Relaxed structures from a DFT study of an O vacancy in amorphous Ga-Zn oxide (Ga:Zn = 1:1)

They can include metastable forms and reference structures, such as a clean host or a free molecule. Learned potentials proposed many of the starting structures, and made any amorphous part.

A periodic cell (Ga36O89Zn36, charge +2), relaxed in HSE06:
161
Lattice="12.6926 0 0 0 12.6926 0 0 0 12.6926" pbc="T T T"
Zn 10.741 2.749 0.105
O 5.679 2.938 0.228
O 7.444 0.257 0.28
O 2.043 3.324 0.401
O 11.614 4.635 0.353
Ga 7.376 6.74 0.381
O 11.715 7.462 0.546
Ga 2.918 9.421 0.622
O 4.297 12.646 0.569
O 8.766 3.061 0.718
Ga 1.168 1.781 0.85
O 9.032 6.257 1.056
Ga 5.584 8.811 1.202
O 8.93 10.679 1.176
Ga 8.299 1.424 1.423
O 12.159 2.24 1.418
Zn 7.1 11.49 1.48
O 11.955 11.476 1.539
O 4.06 5.338 1.581
O 2.265 10.914 1.559
O 6.263 7.176 1.785
O 3.697 8.339 1.904
Ga 5.833 2.921 2.121
Zn 2.85 3.963 2.072
Ga 10.182 11.615 2.136
Ga 3.308 12.395 2.068
Zn 12.147 4.247 2.243
O 9.703 0.7 2.324
O 2.039 1.017 2.284
O 6.06 10.183 2.347
O 6.717 4.486 2.369
Zn 8.705 4.466 2.388
Ga 12.135 7.622 2.352
Ga 0.674 10.592 2.434
O 0.936 8.702 2.516
O 6.862 1.502 2.611
Ga 5.424 5.818 2.69
Zn 9.089 7.371 2.788
O 10.672 8.443 3.036
Zn 11.067 1.889 3.069
O 4.299 2.974 3.143
O 10.427 3.731 3.157
O 1.297 3.861 3.213
O 12.44 6.025 3.176
Ga 2.603 8.154 3.354
O 4.211 12.168 3.683
Zn 1.494 1.979 3.884
O 8.768 5.799 3.869
Zn 6.03 0.323 3.966
O 8 8.633 4.006
O 10.323 11.384 3.987
Ga 6.77 9.969 4.056
O 0.723 11.09 4.148
O 7.516 11.703 4.056
Ga 1.107 5.398 4.272
O 2.521 6.573 4.295
O 12.398 1.368 4.411
O 5.478 6.472 4.355
Zn 9.963 9.274 4.53
Zn 7.324 6.778 4.749
O 2.876 9.369 4.677
Zn 10.3 4.814 4.763
Zn 11.999 12.086 4.794
Ga 4.306 2.827 4.972
Ga 3.84 10.891 4.987
Ga 8.95 11.81 5.224
O 5.658 1.637 5.365
O 2.671 2.097 5.476
O 5.565 10.336 5.457
Zn 4.046 6.388 5.618
Zn 1.258 9.964 5.666
O 0.721 4.688 5.878
O 9.373 10.196 6.046
O 10.737 3.039 6.075
O 4.278 4.336 6.062
O 10.682 6.117 6.092
Ga 12.069 1.813 6.209
O 2.714 11.449 6.426
O 8.555 0.378 6.491
O 11.646 0 6.582
Zn 9.23 2.177 6.569
O 7.76 6.998 6.565
Zn 2.345 0.731 6.826
Zn 1.913 3.57 6.829
O 12.639 9.399 6.832
Ga 6.364 1.602 7.028
Zn 12.165 5.511 7.109
Ga 9.379 6.589 7.239
O 7.649 2.887 7.302
O 4.541 7.281 7.26
Zn 6.009 10.764 7.296
O 0.766 2.02 7.404
Zn 6.38 7.05 7.795
Ga 9.439 9.742 7.801
Ga 4.585 4.158 7.88
O 6.132 0.029 7.968
O 0.692 6.637 8.17
Ga 0.576 8.44 8.204
O 5.184 2.424 8.267
O 9.836 8.041 8.318
O 7.759 10.424 8.252
Ga 11.903 12.039 8.285
Zn 8.182 12.331 8.324
O 2.346 9.244 8.443
Ga 2.635 11.105 8.403
O 3.198 0.209 8.515
O 2.876 4.044 8.466
O 8.992 5.244 8.471
O 5.966 5.122 8.632
Ga 3.977 8.402 8.592
Ga 7.527 4.127 8.659
O 4.988 9.956 8.729
O 11.611 4.445 8.806
O 10.527 10.896 8.773
O 0.861 11.582 8.984
Ga 4.763 0.863 9.213
O 11.452 0.919 9.199
Zn 12.411 2.633 9.163
Zn 0.406 5.428 9.62
O 7.082 7.654 9.6
Zn 6.67 9.564 9.784
Ga 10.013 4.444 9.91
O 8.528 0.546 9.994
O 0.056 8.829 9.979
Zn 9.012 7.469 10.056
Ga 2.801 3.459 10.246
O 4.194 7.47 10.158
O 8.16 3.614 10.276
O 0.979 3.512 10.405
Zn 5.769 6.352 10.351
Zn 11.05 9.863 10.351
Zn 2.026 0.36 10.527
Ga 10.199 1.154 10.503
O 3.484 1.778 10.61
O 2.784 11.216 10.565
Ga 1.177 10.238 10.695
O 5.548 0.17 10.771
O 10.656 2.927 10.831
Zn 2.813 6.522 10.895
O 3.789 4.802 11.002
O 10.01 5.998 10.958
O 7.381 10.719 11.213
Ga 7.34 12.534 11.194
O 1.038 6.135 11.327
O 9.707 8.886 11.255
O 12.302 10.89 11.441
Zn 4.409 11.373 11.698
Zn 0.215 7.844 11.791
Zn 7.453 3.689 12.036
O 6.544 5.536 11.978
O 1.753 8.984 12.024
O 0.927 0.607 12.145
O 10.558 0.562 12.207
Zn 4.671 1.48 12.198
Zn 0.688 4.389 12.199
Ga 8.533 9.735 12.31
Ga 12.091 12.312 12.501
Zn 4.751 4.704 12.621
O 4.594 9.69 12.582
Ga 10.581 6.125 12.682
O 7.211 8.521 12.69

A periodic cell (Ga36O89Zn36, charge +2), relaxed in r2SCAN:
161
Lattice="12.6926 0 0 0 12.6926 0 0 0 12.6926" pbc="T T T"
Zn 10.711 2.735 0.102
O 7.437 0.233 0.185
O 5.638 2.949 0.228
O 2.045 3.32 0.325
O 11.648 4.622 0.352
Ga 7.437 6.735 0.411
O 11.594 7.486 0.473
Ga 1.165 1.764 0.745
O 8.734 3.027 0.72
O 4.478 12.624 0.652
Ga 2.769 9.254 0.753
O 8.991 5.934 0.896
O 9.038 10.542 1.115
Ga 5.623 8.82 1.165
O 12.157 2.178 1.337
Zn 6.232 11.942 1.327
Ga 8.252 1.374 1.367
O 2.276 10.972 1.414
O 11.963 11.613 1.494
O 4.059 5.295 1.567
O 6.346 7.173 1.826
O 3.821 8.27 1.949
O 0.967 8.796 1.931
Zn 2.845 3.906 2.026
Ga 10.126 11.632 1.998
Ga 5.791 2.899 2.116
Ga 3.284 12.383 2.056
O 9.698 0.714 2.219
O 2.062 1.05 2.205
Zn 12.139 4.2 2.224
Ga 12.239 7.701 2.195
Zn 8.753 4.523 2.333
O 6.027 10.294 2.257
Ga 0.665 10.59 2.258
O 6.712 1.341 2.464
O 6.696 4.431 2.55
Ga 5.441 5.811 2.637
Zn 11.107 1.796 3.002
O 10.456 3.634 3.129
O 4.263 2.916 3.157
O 1.27 3.841 3.152
O 12.405 6.058 3.163
O 11.038 8.295 3.44
Ga 3.496 7.836 3.675
O 4.182 12.186 3.681
Zn 1.517 1.96 3.851
O 10.267 11.384 3.874
Zn 6.034 0.315 4.024
O 8.863 5.626 3.981
O 7.905 8.744 3.966
Ga 6.75 10.11 3.958
O 0.761 10.946 4.023
Zn 10.536 6.583 4.097
O 7.526 11.79 4.147
Ga 1.101 5.356 4.247
O 5.154 6.827 4.179
Zn 9.719 9.38 4.171
O 12.439 1.27 4.348
O 2.539 6.452 4.456
Zn 7.467 6.947 4.461
Zn 12.006 11.975 4.562
O 2.976 9.283 4.665
Ga 4.344 2.729 4.986
Zn 10.031 4.146 4.971
Ga 3.84 10.885 4.975
Ga 8.987 11.825 5.266
O 5.738 1.605 5.407
O 5.559 10.357 5.412
O 2.681 2.046 5.476
Zn 1.318 9.888 5.544
Zn 4.08 6.147 5.732
O 0.679 4.566 5.823
O 4.469 4.254 6.046
O 10.62 5.877 5.973
O 9.437 10.169 5.96
O 10.657 2.708 6.075
Ga 12.07 1.569 6.186
O 7.678 6.778 6.364
O 2.7 11.383 6.409
O 11.785 12.41 6.443
O 8.544 0.323 6.601
Zn 2.304 0.638 6.826
Zn 1.859 3.463 6.816
O 0.008 9.578 6.913
Ga 6.638 1.479 7
Zn 12.144 5.409 7.041
Ga 9.289 6.443 7.117
O 4.586 7.228 7.225
Zn 6.007 10.745 7.239
O 0.747 1.9 7.387
Zn 9.573 1.889 7.411
O 7.864 2.797 7.381
Zn 6.421 6.941 7.724
Ga 9.407 9.615 7.682
Ga 12.16 11.217 7.789
Ga 4.651 4.019 7.882
O 0.647 6.606 8.037
O 6.162 12.631 7.959
O 9.805 7.903 8.144
Ga 0.605 8.387 8.215
O 7.724 10.271 8.205
O 5.374 2.357 8.26
O 2.914 3.915 8.386
O 2.342 9.121 8.399
Ga 2.838 10.987 8.431
Zn 8.245 12.139 8.359
O 3.209 0.177 8.512
O 8.95 5.213 8.454
Ga 3.993 8.327 8.544
O 5.973 5.065 8.644
O 4.803 10.036 8.621
O 10.57 10.746 8.641
O 10.901 1.331 8.726
Ga 7.518 4.035 8.685
O 11.586 4.472 8.727
O 0.921 11.439 8.927
Ga 4.819 0.817 9.136
Zn 12.346 2.637 9.059
O 7.066 7.607 9.497
Zn 0.359 5.458 9.575
Zn 6.665 9.487 9.757
O 8.462 0.512 9.941
Ga 10.02 4.462 9.891
O 0.013 8.788 9.938
Zn 9.024 7.452 9.96
O 4.24 7.488 10.148
Ga 2.77 3.474 10.219
O 0.934 3.5 10.306
O 8.194 3.602 10.317
Zn 5.775 6.32 10.346
Zn 2.081 0.34 10.416
Ga 10.119 1.259 10.384
Zn 11.026 9.894 10.366
O 2.814 11.17 10.532
O 3.492 1.803 10.589
Ga 1.215 10.167 10.652
O 5.472 0.114 10.756
O 10.696 2.985 10.86
O 10.115 6.053 10.857
Zn 2.78 6.678 10.943
O 3.708 4.867 10.961
O 9.562 8.963 11.086
Ga 7.287 12.494 11.126
O 7.222 10.678 11.178
O 0.998 6.135 11.266
O 12.358 10.783 11.479
Zn 4.424 11.226 11.635
Zn 0.166 7.845 11.782
O 1.865 8.806 11.889
O 10.581 0.524 12.002
O 0.956 0.596 12.019
O 6.503 5.542 11.997
Zn 4.673 1.474 12.136
Zn 7.47 3.755 12.072
Zn 0.667 4.372 12.123
Ga 8.457 9.753 12.3
Ga 12.106 12.307 12.405
Zn 4.699 4.702 12.556
Ga 10.553 6.062 12.637
O 7.153 8.475 12.6
O 4.478 9.643 12.638

A periodic cell (Ga36O89Zn36, charge +2), relaxed in HSE06:
161
Lattice="12.6926 0 0 0 12.6926 0 0 0 12.6926" pbc="T T T"
Zn 10.7 2.735 0.094
O 7.417 0.219 0.188
O 5.636 2.925 0.227
O 2.027 3.311 0.337
O 11.65 4.617 0.348
Ga 7.436 6.733 0.416
O 11.613 7.461 0.482
O 8.723 3.012 0.712
O 4.456 12.624 0.659
Ga 1.155 1.762 0.766
Ga 2.796 9.266 0.809
O 8.992 5.933 0.883
O 9.077 10.523 1.107
Ga 5.647 8.828 1.172
O 12.148 2.182 1.337
Zn 6.191 11.934 1.315
Ga 8.234 1.366 1.358
O 2.275 10.972 1.447
O 11.956 11.619 1.488
O 4.059 5.296 1.554
O 6.341 7.172 1.821
Zn 2.842 3.912 2.021
O 3.842 8.277 1.976
O 0.952 8.803 1.963
Ga 10.121 11.641 1.992
Ga 5.791 2.902 2.112
Ga 3.278 12.394 2.067
O 9.687 0.717 2.201
O 2.059 1.057 2.218
Zn 12.137 4.215 2.224
Ga 12.228 7.708 2.206
Zn 8.745 4.536 2.334
O 6.041 10.292 2.269
Ga 0.649 10.593 2.255
O 6.71 1.349 2.467
O 6.686 4.437 2.536
Ga 5.431 5.815 2.627
Zn 11.081 1.815 2.989
O 10.45 3.655 3.123
O 4.272 2.936 3.159
O 1.27 3.867 3.155
O 12.408 6.072 3.172
O 11.008 8.289 3.428
Ga 3.508 7.841 3.696
O 4.186 12.182 3.681
Zn 1.505 1.985 3.85
O 10.242 11.4 3.86
Zn 6.041 0.329 4.034
O 8.855 5.63 3.988
O 7.883 8.755 4.003
Ga 6.73 10.117 3.981
O 0.716 10.948 4.014
Zn 10.537 6.582 4.106
Zn 9.7 9.395 4.145
Ga 1.107 5.378 4.247
O 5.15 6.815 4.178
O 7.51 11.785 4.187
O 12.426 1.29 4.334
O 2.545 6.466 4.466
Zn 7.463 6.949 4.484
Zn 11.98 12.002 4.538
O 2.972 9.296 4.659
Ga 4.352 2.751 4.983
Zn 10.004 4.155 4.968
Ga 3.83 10.894 4.979
Ga 8.987 11.818 5.28
O 5.729 1.616 5.413
O 5.536 10.361 5.43
O 2.684 2.077 5.463
Zn 1.297 9.89 5.509
O 0.694 4.615 5.831
Zn 4.087 6.156 5.754
O 10.618 5.885 5.974
O 9.49 10.174 5.951
O 10.631 2.71 6.053
O 4.473 4.258 6.06
Ga 12.046 1.584 6.162
O 7.679 6.769 6.382
O 2.652 11.415 6.373
O 11.71 12.438 6.41
O 8.533 0.318 6.602
Zn 2.307 0.683 6.807
Zn 1.855 3.482 6.805
O 0.037 9.611 6.933
Ga 6.619 1.47 7.006
Zn 12.155 5.463 7.038
Ga 9.29 6.439 7.123
O 4.585 7.236 7.249
O 0.726 1.918 7.348
Zn 6.015 10.705 7.264
Zn 9.553 1.885 7.384
O 7.838 2.785 7.39
Zn 6.42 6.933 7.739
Ga 9.433 9.606 7.664
Ga 12.115 11.257 7.75
Ga 4.658 3.995 7.89
O 6.159 12.613 7.951
O 0.655 6.651 8.052
O 9.824 7.897 8.133
Ga 0.651 8.429 8.227
O 7.776 10.27 8.18
O 5.352 2.324 8.267
O 2.919 3.893 8.383
O 8.972 5.185 8.435
O 2.396 9.183 8.36
Ga 2.614 11.06 8.368
Zn 8.24 12.137 8.362
O 3.212 0.16 8.479
O 5.976 5.04 8.648
Ga 4.034 8.355 8.578
O 10.584 10.728 8.638
O 10.876 1.347 8.717
Ga 7.529 4.034 8.683
O 11.599 4.489 8.718
O 5.008 9.919 8.729
O 0.851 11.578 8.864
Zn 12.329 2.646 9.03
Ga 4.819 0.766 9.125
O 7.119 7.566 9.51
Zn 0.359 5.465 9.563
Zn 6.713 9.464 9.74
O 8.448 0.514 9.948
Ga 10.029 4.463 9.884
Zn 9.068 7.455 9.961
O 0.091 8.816 9.961
O 4.227 7.441 10.149
Ga 2.766 3.42 10.2
O 0.936 3.473 10.292
O 8.202 3.612 10.313
Zn 5.808 6.328 10.347
Zn 2.038 0.337 10.428
Ga 10.101 1.272 10.372
Zn 11.058 9.895 10.354
O 2.757 11.162 10.497
O 3.476 1.753 10.583
O 5.47 0.066 10.748
O 10.693 2.988 10.848
Ga 1.236 10.134 10.782
O 10.141 6.041 10.856
Zn 2.812 6.556 10.916
O 3.718 4.784 10.961
O 9.619 8.944 11.105
Ga 7.293 12.467 11.132
O 7.298 10.66 11.163
O 1.014 6.109 11.255
O 12.363 10.808 11.479
Zn 4.414 11.173 11.557
Zn 0.211 7.8 11.815
O 10.575 0.535 11.983
O 0.944 0.595 12.046
O 6.503 5.539 12.008
O 1.869 8.812 11.977
Zn 4.672 1.446 12.129
Zn 7.473 3.753 12.065
Zn 0.657 4.341 12.102
Ga 8.495 9.735 12.298
Ga 12.088 12.324 12.409
Zn 4.716 4.679 12.557
Ga 10.558 6.055 12.636
O 7.177 8.476 12.619
O 4.488 9.663 12.664

A periodic cell (Ga36O89Zn36), relaxed in r2SCAN:
161
Lattice="12.6926 0 0 0 12.6926 0 0 0 12.6926" pbc="T T T"
O 4.288 9.454 0.041
Zn 10.72 2.773 0.134
Ga 7.484 6.808 0.137
O 5.633 3.022 0.193
O 11.068 7.859 0.198
O 7.603 0.033 0.314
O 2.048 3.51 0.429
O 11.642 4.751 0.399
O 4.289 12.642 0.462
O 8.737 2.969 0.67
Ga 2.529 9.25 0.746
Ga 1.243 1.912 0.819
O 8.902 5.893 0.877
Zn 7.316 10.85 0.872
O 9.209 10.33 1.179
Ga 8.225 1.347 1.411
O 12.191 2.267 1.376
O 6.249 7.368 1.388
O 2.215 10.994 1.428
O 4.1 5.446 1.487
Ga 5.157 8.838 1.51
O 11.919 11.736 1.504
O 0.667 8.892 1.649
Ga 3.32 12.407 1.983
Ga 5.803 3.027 2.078
Ga 10.13 11.614 2.113
O 2.082 1.08 2.249
Zn 2.857 4.175 2.151
O 3.461 8.347 2.187
Ga 0.58 10.687 2.2
O 9.682 0.686 2.294
Zn 12.136 4.226 2.267
Zn 8.745 4.5 2.298
O 6.731 4.576 2.332
O 6.105 10.204 2.265
Ga 5.534 5.981 2.48
O 6.796 1.583 2.553
Ga 12.522 7.879 2.915
Zn 11.118 1.793 3.006
O 4.283 3.038 3.128
O 10.419 3.61 3.133
O 1.265 3.935 3.222
O 12.301 6.014 3.178
O 10.862 8.284 3.486
O 4.193 12.146 3.619
Zn 6.029 0.304 3.82
Zn 1.557 2.06 3.862
Ga 2.829 7.92 3.852
O 8.814 5.535 4.024
O 7.933 8.762 4.042
Ga 6.751 10.111 4.032
O 0.627 10.792 3.994
O 10.293 11.377 3.993
Zn 10.443 6.522 4.056
O 5.586 6.805 4.088
O 7.565 11.801 4.066
O 2.915 6.103 4.229
Ga 1.125 5.531 4.308
O 12.478 1.296 4.366
O 1.002 7.828 4.351
Zn 9.712 9.389 4.418
Zn 7.489 6.922 4.518
Zn 12.076 12.003 4.64
Ga 4.407 2.78 4.945
Zn 9.959 4.137 4.983
O 3.046 9.338 4.976
Ga 3.844 10.986 5.071
O 5.734 1.555 5.323
Ga 8.94 11.871 5.288
Zn 1.114 9.563 5.444
O 2.714 2.192 5.495
Zn 4.428 6.201 5.521
O 5.61 10.494 5.473
O 0.677 4.724 5.864
O 4.659 4.298 5.977
O 10.553 5.934 6.012
O 10.643 2.734 6.082
O 9.268 10.239 6.128
Ga 12.08 1.627 6.192
O 7.693 6.914 6.44
O 2.709 11.63 6.404
O 11.757 12.483 6.481
O 8.51 0.37 6.625
Zn 1.841 3.58 6.796
Zn 2.353 0.81 6.89
Ga 6.645 1.503 6.909
O 12.544 9.613 6.912
Zn 12.083 5.466 7.063
O 4.567 7.255 7.139
Ga 9.28 6.53 7.19
O 7.866 2.845 7.349
Zn 9.571 1.921 7.44
O 0.731 2.016 7.4
Zn 6.037 10.741 7.367
Zn 6.373 7.052 7.745
Ga 4.653 4.071 7.794
Ga 12.15 11.261 7.801
Ga 9.347 9.692 7.867
O 6.186 12.686 7.951
O 5.37 2.407 8.141
O 0.484 6.677 8.122
O 2.929 4.011 8.339
O 9.726 7.963 8.316
Ga 0.454 8.46 8.255
Ga 2.825 11.083 8.317
Ga 3.869 8.401 8.387
O 2.188 9.156 8.397
O 4.522 10.158 8.36
Zn 8.168 12.216 8.412
O 8.873 5.308 8.533
O 7.685 10.299 8.534
O 3.212 0.292 8.594
O 5.944 5.093 8.627
Ga 7.479 4.055 8.676
O 11.51 4.482 8.722
O 10.563 10.853 8.707
O 10.864 1.381 8.777
O 0.945 11.481 8.881
Ga 4.862 0.915 9.111
Zn 12.337 2.694 9.103
O 6.937 7.605 9.534
Zn 0.207 5.546 9.658
Ga 9.982 4.431 9.902
O 12.57 8.956 9.948
Zn 8.829 7.222 9.996
O 4.105 7.59 10.012
O 8.512 0.351 10.096
Ga 2.753 3.638 10.183
O 8.188 3.529 10.277
O 0.916 3.664 10.314
Zn 5.503 6.282 10.268
Zn 6.984 9.354 10.299
Ga 10.093 1.278 10.444
Zn 10.939 10.146 10.503
Ga 1.231 10.265 10.549
Zn 2.269 0.409 10.58
O 3.48 2.001 10.61
O 2.865 11.22 10.598
O 5.595 0.473 10.729
O 10.71 3.012 10.89
O 3.643 5.072 10.941
O 10.085 6.012 10.866
Zn 2.617 6.967 10.951
Ga 7.209 12.483 11.248
O 0.85 6.29 11.327
O 12.481 10.987 11.47
O 6.599 10.726 11.561
O 6.496 5.56 11.843
Zn 12.656 8.012 11.814
O 1.775 8.804 11.808
Zn 4.47 11.144 11.803
O 8.235 8.206 11.871
O 10.631 0.642 12.076
O 1.017 0.774 12.076
Zn 7.456 3.763 12.057
Zn 4.651 1.534 12.151
Zn 0.686 4.518 12.181
Ga 9.786 9.245 12.37
Ga 12.18 12.469 12.432
Zn 4.672 4.748 12.503
Ga 10.486 6.12 12.67

A periodic cell (Ga36O89Zn36), relaxed in HSE06:
161
Lattice="12.6926 0 0 0 12.6926 0 0 0 12.6926" pbc="T T T"
Zn 10.715 2.775 0.13
Ga 7.48 6.809 0.142
O 4.282 9.447 0.053
O 5.629 3.023 0.203
O 11.066 7.854 0.188
O 7.601 0.034 0.314
O 2.027 3.507 0.438
O 11.638 4.759 0.401
O 4.274 12.644 0.455
O 8.732 2.962 0.668
Ga 1.231 1.91 0.825
Ga 2.524 9.251 0.756
O 8.898 5.897 0.875
Zn 7.317 10.848 0.865
O 9.212 10.337 1.175
Ga 8.224 1.346 1.409
O 12.185 2.273 1.377
O 6.238 7.361 1.387
O 2.215 10.989 1.446
O 4.103 5.436 1.496
Ga 5.149 8.828 1.514
O 11.918 11.73 1.496
O 0.662 8.897 1.66
Ga 3.316 12.41 1.98
Ga 5.808 3.029 2.081
Zn 2.86 4.155 2.145
Ga 10.132 11.62 2.104
O 2.087 1.086 2.246
O 3.455 8.341 2.187
Ga 0.577 10.688 2.202
O 9.681 0.686 2.286
Zn 12.136 4.235 2.267
Zn 8.743 4.515 2.305
O 6.731 4.574 2.338
O 6.109 10.186 2.259
O 6.798 1.585 2.547
Ga 5.533 5.974 2.482
Ga 12.522 7.882 2.923
Zn 11.111 1.804 3.003
O 4.294 3.037 3.134
O 10.421 3.62 3.135
O 1.269 3.932 3.228
O 12.322 6.018 3.189
O 10.866 8.275 3.5
O 4.195 12.144 3.609
Zn 6.031 0.314 3.821
Ga 2.815 7.93 3.849
Zn 1.553 2.054 3.866
O 8.823 5.54 4.032
Ga 6.741 10.11 4.028
O 0.608 10.805 3.99
O 10.276 11.385 3.984
Zn 10.462 6.514 4.077
O 5.589 6.784 4.089
O 7.919 8.765 4.051
O 7.553 11.795 4.074
O 2.904 6.125 4.242
Ga 1.135 5.519 4.309
O 0.999 7.848 4.348
O 12.471 1.296 4.368
Zn 9.698 9.395 4.39
Zn 7.487 6.92 4.528
Zn 12.054 12.009 4.638
Ga 4.407 2.781 4.948
Zn 9.949 4.128 4.986
O 3.045 9.352 4.955
Ga 3.844 10.991 5.062
O 5.74 1.566 5.322
Ga 8.926 11.862 5.288
Zn 1.11 9.572 5.429
O 2.721 2.186 5.497
Zn 4.425 6.2 5.524
O 5.603 10.492 5.465
O 0.698 4.738 5.875
O 4.645 4.294 5.984
O 10.554 5.925 6.023
O 10.645 2.718 6.072
O 9.277 10.238 6.118
Ga 12.085 1.621 6.194
O 7.7 6.903 6.445
O 2.729 11.634 6.404
O 11.78 12.481 6.487
O 8.508 0.362 6.622
Zn 1.851 3.575 6.798
Zn 2.359 0.808 6.9
Ga 6.641 1.505 6.908
O 12.558 9.61 6.915
Zn 12.094 5.475 7.063
O 4.58 7.263 7.139
Ga 9.283 6.524 7.195
Zn 9.568 1.913 7.422
O 0.731 2.019 7.394
O 7.858 2.836 7.357
Zn 6.026 10.743 7.361
Zn 6.381 7.044 7.747
Ga 4.657 4.063 7.797
Ga 12.161 11.251 7.798
Ga 9.351 9.691 7.853
O 6.189 12.687 7.944
O 5.361 2.397 8.131
O 0.483 6.688 8.126
O 2.939 4.005 8.346
O 9.715 7.964 8.31
Ga 0.473 8.467 8.255
Ga 2.829 11.077 8.31
Ga 3.877 8.398 8.388
O 2.203 9.154 8.374
O 4.525 10.155 8.368
Zn 8.164 12.214 8.413
O 8.877 5.298 8.528
O 7.692 10.298 8.519
O 3.223 0.281 8.6
O 5.947 5.079 8.629
Ga 7.485 4.054 8.675
O 11.507 4.492 8.728
O 10.572 10.842 8.69
O 10.854 1.394 8.777
O 0.956 11.467 8.874
Ga 4.871 0.906 9.103
Zn 12.327 2.705 9.098
O 6.938 7.606 9.537
Zn 0.213 5.55 9.653
Ga 9.98 4.434 9.904
O 12.593 8.961 9.945
Zn 8.832 7.23 9.999
O 4.102 7.579 10.004
O 8.515 0.342 10.099
Ga 2.753 3.638 10.186
O 8.185 3.536 10.275
O 0.918 3.671 10.31
Zn 5.508 6.283 10.265
Zn 6.989 9.366 10.284
Ga 10.089 1.28 10.44
Zn 10.944 10.149 10.49
Zn 2.276 0.405 10.597
O 3.465 2.002 10.619
Ga 1.232 10.269 10.556
O 2.86 11.217 10.607
O 5.617 0.51 10.72
O 10.697 3.013 10.887
O 10.069 6.007 10.872
O 3.636 5.067 10.953
Zn 2.623 6.967 10.967
O 0.849 6.294 11.324
Ga 7.208 12.49 11.25
O 6.592 10.738 11.549
O 12.482 10.993 11.461
O 6.494 5.566 11.849
Zn 12.658 8.013 11.806
O 1.775 8.809 11.821
Zn 4.46 11.133 11.817
O 8.229 8.205 11.88
O 10.64 0.644 12.062
O 1.012 0.77 12.09
Zn 4.656 1.536 12.144
Zn 7.454 3.763 12.056
Zn 0.683 4.524 12.177
Ga 9.783 9.238 12.372
Ga 12.178 12.466 12.428
Zn 4.678 4.753 12.508
Ga 10.48 6.12 12.669
